Relaxed crystal structures

Ag4Au4In (C2/m), relaxed in r2SCAN:
{"group": "C2/m", "cell": {"a": 5.067, "b": 8.877, "c": 7.127, "beta": 88.67}, "sites": [["In", "2a", 0, 0, 0], ["Ag", "4g", 0, 0.3348, 0], ["Ag", "4i", 0.3378, 0, 0.3362], ["Au", "8j", 0.838, 0.1673, 0.3322]]}

Ag2InO2 (R-3m), relaxed in r2SCAN:
{"group": "R-3m", "cell": {"a": 3.19, "c": 24.253}, "sites": [["In", "3a", 0, 0, 0], ["Ag", "6c", 0, 0, 0.2101], ["O", "6c", 0, 0, 0.3814]]}

Ag8In3O6 (P-3), relaxed in r2SCAN:
{"group": "P-3", "cell": {"a": 5.743, "c": 8.709}, "sites": [["In", "1a", 0, 0, 0], ["In", "2d", "1/3", "2/3", -0.0008], ["O", "6g", 0.3342, 0.0018, 0.1253], ["Ag", "2d", "1/3", "2/3", 0.3676], ["Ag", "6g", 0.3325, 0.1542, 0.3678]]}

Ag7Au11In2 (P-3m1), relaxed in r2SCAN:
{"group": "P-3m1", "cell": {"a": 5.864, "c": 11.935}, "sites": [["Ag", "1a", 0, 0, 0], ["Au", "3e", 0.5, 0, 0], ["In", "2d", "1/3", "2/3", 0.2005], ["Ag", "6i", 0.8324, 0.1676, 0.1991], ["Au", "2d", "1/3", "2/3", 0.5977], ["Au", "6i", 0.1651, 0.8349, 0.3969]]}

Ag3Au5In (C2/m), relaxed in r2SCAN:
{"group": "C2/m", "cell": {"a": 5.106, "b": 8.88, "c": 14.278, "beta": 97.46}, "sites": [["Ag", "4i", 0.8615, 0, 0.0814], ["Au", "8j", 0.8632, 0.333, 0.0839], ["In", "4i", 0.5755, 0, 0.2507], ["Ag", "8j", 0.5755, 0.3343, 0.2484], ["Au", "4i", 0.3003, 0, 0.4148], ["Au", "8j", 0.3026, 0.3327, 0.4155]]}

Ag7Au11In2 (P4mm), relaxed in r2SCAN:
{"group": "P4mm", "cell": {"a": 4.153, "c": 20.601}, "sites": [["In", "1a", 0, 0, 0], ["Au", "1b", 0.5, 0.5, -0.0003], ["Au", "2c", 0.5, 0, 0.1024], ["Ag", "1a", 0, 0, 0.2028], ["Ag", "1b", 0.5, 0.5, 0.2002], ["Au", "2c", 0.5, 0, 0.301], ["Ag", "1a", 0, 0, 0.4019], ["In", "1b", 0.5, 0.5, 0.4016], ["Au", "2c", 0.5, 0, 0.5025], ["Ag", "1a", 0, 0, 0.601], ["Ag", "1b", 0.5, 0.5, 0.6026], ["Au", "2c", 0.5, 0, 0.7], ["Ag", "1a", 0, 0, 0.7974], ["Ag", "1b", 0.5, 0.5, 0.7993], ["Au", "2c", 0.5, 0, 0.8974]]}

Ag7Au11In2 (Pmm2), relaxed in r2SCAN:
{"group": "Pmm2", "cell": {"a": 4.816, "b": 14.579, "c": 5.057}, "sites": [["Au", "1a", 0, 0, 0.333], ["In", "2g", 0, 0.2002, 0.33], ["Ag", "2g", 0, 0.4022, 0.3357], ["Au", "2g", 0, 0.1002, 0.8289], ["Au", "2g", 0, 0.3025, 0.8322], ["Au", "1b", 0, 0.5, 0.8346], ["Ag", "1c", 0.5, 0, 0.6683], ["Ag", "2h", 0.5, 0.2017, 0.677], ["Ag", "2h", 0.5, 0.4014, 0.6703], ["Au", "2h", 0.5, 0.1004, 0.1702], ["Au", "2h", 0.5, 0.3018, 0.1745], ["Au", "1d", 0.5, 0.5, 0.1702]]}

Ag7Au11In2 (R-3m), relaxed in r2SCAN:
{"group": "R-3m", "cell": {"a": 5.86, "c": 35.86}, "sites": [["Ag", "3a", 0, 0, 0], ["Au", "9e", 0.5, 0, 0], ["In", "6c", 0, 0, 0.2666], ["Ag", "18h", 0.167, 0.833, 0.0663], ["Au", "6c", 0, 0, 0.1323], ["Au", "18h", 0.4994, 0.5006, 0.1329]]}
